Relaxed structures from a DFT study of the step O-H* + Mo(NtBu)2(NMe2)2 → O-Mo(NtBu)2(NMe2)* + HNMe2 on α-cristobalite SiO2(101) with 4.9 single silanols per nm²

They can include metastable forms, forms that only their symmetry keeps from distorting, and reference structures, such as a clean host or a free molecule. Many lattices were held, and may come from another functional. Learned potentials proposed many of the starting structures, and made any amorphous part.

A slab (10 C, 39 H, 1 Mo, 3 N, 64 O and 32 Si atoms), relaxed in r2SCAN+rVV10 with the first 40 atoms held:
149
Lattice="12.8567 0 0 -2.0524 12.6918 0 0 0 23" pbc="T T F"
H 7.08 2.814 4.75
H 3.353 5.987 4.75
H -0.375 9.16 4.75
H 8.755 12.333 4.75
H 1.73 0.184 5.224
H 10.859 3.357 5.224
H 7.132 6.53 5.224
H 3.405 9.703 5.224
O 5.86 1.102 6.082
Si 6.589 2.542 6.105
O 2.133 4.275 6.082
Si 2.862 5.715 6.105
O 11.262 7.448 6.082
Si -0.866 8.888 6.105
O 7.535 10.621 6.082
Si 8.264 12.061 6.105
O 9.267 0.518 6.523
O 5.539 3.691 6.523
O 1.812 6.864 6.523
O 10.941 10.037 6.523
Si 2.254 0.295 6.593
O 0 2.816 6.648
Si 11.383 3.467 6.593
O 9.129 5.989 6.648
Si 7.656 6.64 6.593
O 5.402 9.162 6.648
Si 3.929 9.813 6.593
O 1.675 12.335 6.648
O 2.383 1.84 7.04
O 11.512 5.013 7.04
O 7.785 8.186 7.04
O 4.058 11.358 7.04
Si 5.232 0.017 7.095
Si 1.505 3.19 7.095
Si 10.634 6.363 7.095
Si 6.907 9.536 7.095
O 7.806 2.577 7.164
O 4.078 5.75 7.164
O 0.351 8.923 7.164
O 9.481 12.096 7.164
Si 9.109 1.72 7.604
O 10.409 2.679 7.616
Si 5.378 4.891 7.606
O 6.682 5.847 7.617
Si 1.651 8.065 7.603
O 2.955 9.018 7.617
Si 10.775 11.237 7.599
O -0.774 12.188 7.619
O 5.244 0.661 8.581
O 1.525 3.839 8.567
O 10.673 7.002 8.574
O 6.936 10.167 8.578
O 8.947 1.15 9.108
O 5.188 4.32 9.108
O 1.454 7.489 9.102
O 10.521 10.658 9.085
O 1.772 11.645 9.938
Si 4.603 0.375 10.039
O 0.127 2.121 9.983
Si 0.878 3.559 10.011
O 9.217 5.317 9.965
Si 10.001 6.734 10.009
O 5.504 8.485 9.999
Si 6.281 9.908 10.025
O 3.586 1.566 10.444
O -0.168 4.742 10.362
O 8.974 7.931 10.35
O 5.26 11.107 10.367
Si 9.426 1.356 10.644
Si 5.671 4.512 10.643
Si 1.932 7.684 10.637
Si 11.061 10.824 10.6
O -0.327 10.171 10.715
O 10.9 0.751 10.908
O 7.15 3.907 10.874
O 3.407 7.072 10.868
O 9.537 2.922 11.033
O 5.784 6.075 11.04
O 2.045 9.243 11.045
O -1.652 12.379 11.014
Si 12.461 1.089 11.129
O 2.051 3.606 11.114
Si 8.693 4.293 11.115
O 11.154 6.744 11.146
Si 4.95 7.454 11.127
O 7.451 9.925 11.144
Si 1.191 10.619 11.057
O 5.775 0.36 11.153
Si 3.349 2.735 11.548
Si -0.381 5.879 11.497
Si 8.763 9.051 11.502
Si 5.072 12.235 11.52
O 8.367 0.578 11.581
O 4.641 3.714 11.602
O 0.89 6.877 11.581
O 10.044 10.039 11.591
O 1.311 11.362 12.466
O -0.128 1.767 12.59
O 8.906 5.01 12.571
O 5.117 8.146 12.596
H 0.805 1.786 12.867
H 9.813 4.969 12.91
O -0.718 5.171 12.929
H 6.025 8.246 12.915
O 8.444 8.321 12.925
O 2.917 2.158 12.995
H 8.684 7.388 12.991
H 4.552 10.681 13.034
O 4.969 11.548 12.987
H -0.348 4.293 13.075
H 3.479 1.557 13.556
H 6.67 1.277 13.866
H 5.56 2.663 13.947
H 2.801 8.039 13.855
Mo 1.353 11.64 14.365
C 6.149 1.958 14.54
H 1.171 7.825 14.527
H 10.598 10.861 14.482
H -0.835 9.816 14.577
N 4.231 0.473 14.756
C 2.234 7.886 14.775
H 0.007 0.554 15.027
C -1.327 10.68 15.034
N -0.474 11.857 14.972
H 6.897 2.527 15.1
N 2.063 10.258 15.141
H 2.543 6.932 15.213
H 4.567 9.289 15.16
C 0.949 0.339 15.547
H 1.605 1.205 15.456
C 5.261 1.17 15.511
H 4.557 12.179 15.634
C 2.499 9.03 15.76
H 3.912 2.835 15.879
C 3.995 9.116 16.074
H -1.582 10.428 16.073
C 6.104 0.181 16.31
C 4.533 2.14 16.451
H 4.336 8.176 16.518
H 0.719 0.176 16.611
H 0.629 8.759 16.826
H 4.199 9.928 16.774
H 6.858 0.716 16.894
H 5.261 2.718 17.027
C 1.696 8.826 17.049
H 3.421 12.298 16.994
H 3.893 1.59 17.146
H 2.008 7.902 17.544
H 1.857 9.662 17.735

A slab (10 C, 39 H, 1 Mo, 3 N, 64 O and 32 Si atoms), relaxed in rev-vdW-DF2 with the first 40 atoms held:
149
Lattice="12.8567 0 0 -2.0524 12.6918 0 0 0 23" pbc="T T F"
H 7.08 2.814 4.75
H 3.353 5.987 4.75
H -0.375 9.16 4.75
H 8.755 12.333 4.75
H 1.73 0.184 5.224
H 10.859 3.357 5.224
H 7.132 6.53 5.224
H 3.405 9.703 5.224
O 5.86 1.102 6.082
Si 6.589 2.542 6.105
O 2.133 4.275 6.082
Si 2.862 5.715 6.105
O 11.262 7.448 6.082
Si -0.866 8.888 6.105
O 7.535 10.621 6.082
Si 8.264 12.061 6.105
O 9.267 0.518 6.523
O 5.539 3.691 6.523
O 1.812 6.864 6.523
O 10.941 10.037 6.523
Si 2.254 0.295 6.593
O 0 2.816 6.648
Si 11.383 3.467 6.593
O 9.129 5.989 6.648
Si 7.656 6.64 6.593
O 5.402 9.162 6.648
Si 3.929 9.813 6.593
O 1.675 12.335 6.648
O 2.383 1.84 7.04
O 11.512 5.013 7.04
O 7.785 8.186 7.04
O 4.058 11.358 7.04
Si 5.232 0.017 7.095
Si 1.505 3.19 7.095
Si 10.634 6.363 7.095
Si 6.907 9.536 7.095
O 7.806 2.577 7.164
O 4.078 5.75 7.164
O 0.351 8.923 7.164
O 9.481 12.096 7.164
Si 9.11 1.715 7.626
O 10.418 2.68 7.647
Si 5.379 4.887 7.628
O 6.691 5.847 7.648
Si 1.652 8.06 7.625
O 2.965 9.019 7.649
Si 10.776 11.233 7.621
O -0.764 12.188 7.65
O 5.243 0.668 8.595
O 1.529 3.851 8.577
O 10.675 7.014 8.585
O 6.94 10.181 8.587
O 8.934 1.135 9.139
O 5.174 4.308 9.14
O 1.442 7.472 9.132
O 10.503 10.646 9.116
O 0.125 2.108 9.998
Si 0.865 3.565 10.025
O 9.212 5.306 9.983
Si 9.989 6.742 10.026
O 5.499 8.474 10.008
Si 6.268 9.917 10.038
O 1.767 11.634 9.969
Si 4.592 0.383 10.062
O -0.207 4.746 10.365
O 8.939 7.939 10.357
O 5.223 11.114 10.372
O 3.551 1.576 10.456
Si 11.064 10.804 10.639
Si 9.43 1.337 10.685
Si 5.676 4.495 10.685
Si 1.937 7.663 10.678
O -0.324 10.118 10.741
O 10.906 0.702 10.943
O 7.157 3.859 10.91
O 3.417 7.026 10.905
O 9.577 2.912 11.081
O 5.826 6.067 11.091
O 2.079 9.229 11.096
Si 1.194 10.602 11.103
O -1.615 12.366 11.064
O 5.76 0.394 11.2
Si 12.471 1.076 11.169
O 2.033 3.641 11.151
Si 8.703 4.281 11.156
O 11.139 6.775 11.185
Si 4.963 7.445 11.164
O 7.433 9.958 11.18
Si -0.404 5.873 11.532
Si 8.736 9.05 11.537
O 8.362 0.569 11.64
Si 3.324 2.739 11.588
O 0.889 6.859 11.641
Si 5.049 12.228 11.56
O 4.638 3.71 11.665
O 10.04 10.025 11.652
O 1.285 11.352 12.524
O -0.124 1.78 12.635
O 8.911 5.016 12.62
O 5.134 8.164 12.637
H 0.823 1.806 12.91
O 2.865 2.146 13.036
H 9.829 4.972 12.96
O -0.77 5.139 12.961
H 8.64 7.356 13.02
H 6.056 8.21 12.967
O 8.38 8.296 12.956
H 4.669 10.564 13.02
O 4.918 11.507 13.022
H -0.418 4.236 13.085
H 3.43 1.539 13.612
H 6.62 1.306 13.942
H 5.502 2.699 14.045
H 2.768 7.975 13.964
Mo 1.321 11.615 14.433
H 10.559 10.784 14.54
C 6.093 1.98 14.633
H -0.852 9.748 14.632
H 1.126 7.786 14.651
N 4.181 0.469 14.833
C 2.199 7.845 14.897
N -0.515 11.8 15.05
H -0.054 0.494 15.098
C -1.357 10.608 15.098
H 6.849 2.546 15.203
H 4.555 9.252 15.24
N 2.041 10.233 15.22
H 2.504 6.89 15.357
C 0.889 0.273 15.634
H 1.545 1.151 15.569
C 5.204 1.176 15.598
H 4.528 12.191 15.713
C 2.477 9.012 15.861
H 3.832 2.836 15.979
H -1.616 10.343 16.143
C 3.982 9.094 16.166
C 6.061 0.188 16.396
C 4.464 2.136 16.548
H 4.323 8.152 16.627
H 0.64 0.089 16.699
H 4.197 9.921 16.858
H 6.813 0.733 16.989
H 0.601 8.763 16.95
H 5.191 2.721 17.133
H 3.379 12.29 17.082
H 3.825 1.571 17.246
C 1.679 8.837 17.164
H 1.997 7.918 17.683
H 1.845 9.694 17.835

A slab (10 C, 39 H, 1 Mo, 3 N, 64 O and 32 Si atoms), relaxed in PBEsol with the first 40 atoms held:
149
Lattice="12.8567 0 0 -2.0524 12.6918 0 0 0 23" pbc="T T F"
H 7.08 2.814 4.75
H 3.353 5.987 4.75
H -0.375 9.16 4.75
H 8.755 12.333 4.75
H 1.73 0.184 5.224
H 10.859 3.357 5.224
H 7.132 6.53 5.224
H 3.405 9.703 5.224
O 5.86 1.102 6.082
Si 6.589 2.542 6.105
O 2.133 4.275 6.082
Si 2.862 5.715 6.105
O 11.262 7.448 6.082
Si -0.866 8.888 6.105
O 7.535 10.621 6.082
Si 8.264 12.061 6.105
O 9.267 0.518 6.523
O 5.539 3.691 6.523
O 1.812 6.864 6.523
O 10.941 10.037 6.523
Si 2.254 0.295 6.593
O 0 2.816 6.648
Si 11.383 3.467 6.593
O 9.129 5.989 6.648
Si 7.656 6.64 6.593
O 5.402 9.162 6.648
Si 3.929 9.813 6.593
O 1.675 12.335 6.648
O 2.383 1.84 7.04
O 11.512 5.013 7.04
O 7.785 8.186 7.04
O 4.058 11.358 7.04
Si 5.232 0.017 7.095
Si 1.505 3.19 7.095
Si 10.634 6.363 7.095
Si 6.907 9.536 7.095
O 7.806 2.577 7.164
O 4.078 5.75 7.164
O 0.351 8.923 7.164
O 9.481 12.096 7.164
Si 9.112 1.719 7.62
O 10.416 2.681 7.635
Si 5.38 4.89 7.624
O 6.689 5.848 7.635
Si 1.653 8.063 7.622
O 2.962 9.02 7.636
Si 10.777 11.236 7.617
O -0.765 12.188 7.638
O 5.225 0.628 8.608
O 1.535 3.852 8.569
O 10.678 7.009 8.58
O 6.939 10.168 8.588
O 8.951 1.167 9.141
O 5.195 4.334 9.144
O 1.455 7.5 9.138
O 10.513 10.678 9.121
O 0.138 2.111 9.98
Si 0.87 3.566 10.012
O 9.182 5.333 9.969
Si 9.984 6.749 10.014
O 5.447 8.511 10.008
Si 6.258 9.925 10.034
Si 4.599 0.386 10.091
O 1.744 11.66 10.082
O -0.206 4.741 10.34
O 8.955 7.96 10.334
O 5.251 11.151 10.357
O 3.588 1.605 10.464
Si 9.419 1.39 10.689
Si 5.655 4.544 10.697
Si 1.904 7.686 10.695
Si 11.029 10.84 10.657
O -0.363 10.17 10.799
O 10.899 0.792 10.982
O 7.134 3.939 10.974
O 3.386 7.084 10.96
O 9.53 2.96 11.09
O 2.036 3.651 11.132
O 5.778 6.115 11.094
O 2.008 9.24 11.141
O -1.67 12.395 11.1
O 5.78 0.407 11.208
Si 12.469 1.13 11.181
Si 8.687 4.34 11.171
O 11.131 6.762 11.168
Si 4.933 7.497 11.182
O 7.411 9.937 11.181
Si 1.15 10.621 11.192
Si -0.419 5.854 11.509
Si 8.725 9.045 11.524
O 8.366 0.602 11.636
Si 3.324 2.761 11.584
O 0.863 6.845 11.63
O 9.999 10.05 11.648
Si 5.07 12.246 11.555
O 4.618 3.752 11.667
O -0.083 1.873 12.615
O 8.959 5.096 12.609
O 5.163 8.22 12.641
O 1.235 11.301 12.646
H 0.879 1.911 12.855
O -0.804 5.094 12.916
H 9.901 5.056 12.893
H 8.624 7.313 12.949
H 6.102 8.24 12.928
O 8.373 8.261 12.924
O 2.84 2.168 13.019
H -0.494 4.167 12.988
H 4.805 10.542 12.977
O 4.943 11.509 13.003
H 3.376 1.546 13.628
H 5.466 2.696 13.956
H 6.568 1.288 14.078
H 2.863 8.058 14.355
Mo 1.263 11.669 14.529
C 5.999 2.032 14.657
N 4.068 0.564 14.849
H 10.573 10.673 14.863
H 12.753 0.495 14.979
H 1.235 7.848 15.069
H 6.716 2.647 15.228
H -0.797 9.733 15.166
N -0.551 11.833 15.182
C 2.303 7.989 15.302
H 1.464 1.231 15.428
N 2.01 10.377 15.417
C -1.343 10.648 15.448
H 4.569 9.553 15.485
C 0.818 0.355 15.578
C 5.034 1.333 15.617
H 3.658 3.024 15.738
H 2.659 7.1 15.85
H 4.337 12.376 15.985
C 2.518 9.246 16.149
C 4.241 2.376 16.414
C 4.011 9.434 16.428
H -1.611 10.583 16.523
H 0.523 0.304 16.648
C 5.816 0.429 16.562
H 4.934 3.013 16.992
H 4.406 8.549 16.956
H 3.549 1.884 17.117
H 4.186 10.322 17.055
H 6.52 1.027 17.165
H 3.08 12.584 17.243
H 0.672 8.993 17.282
C 1.748 9.139 17.469
H 2.121 8.282 18.056
H 1.877 10.056 18.068
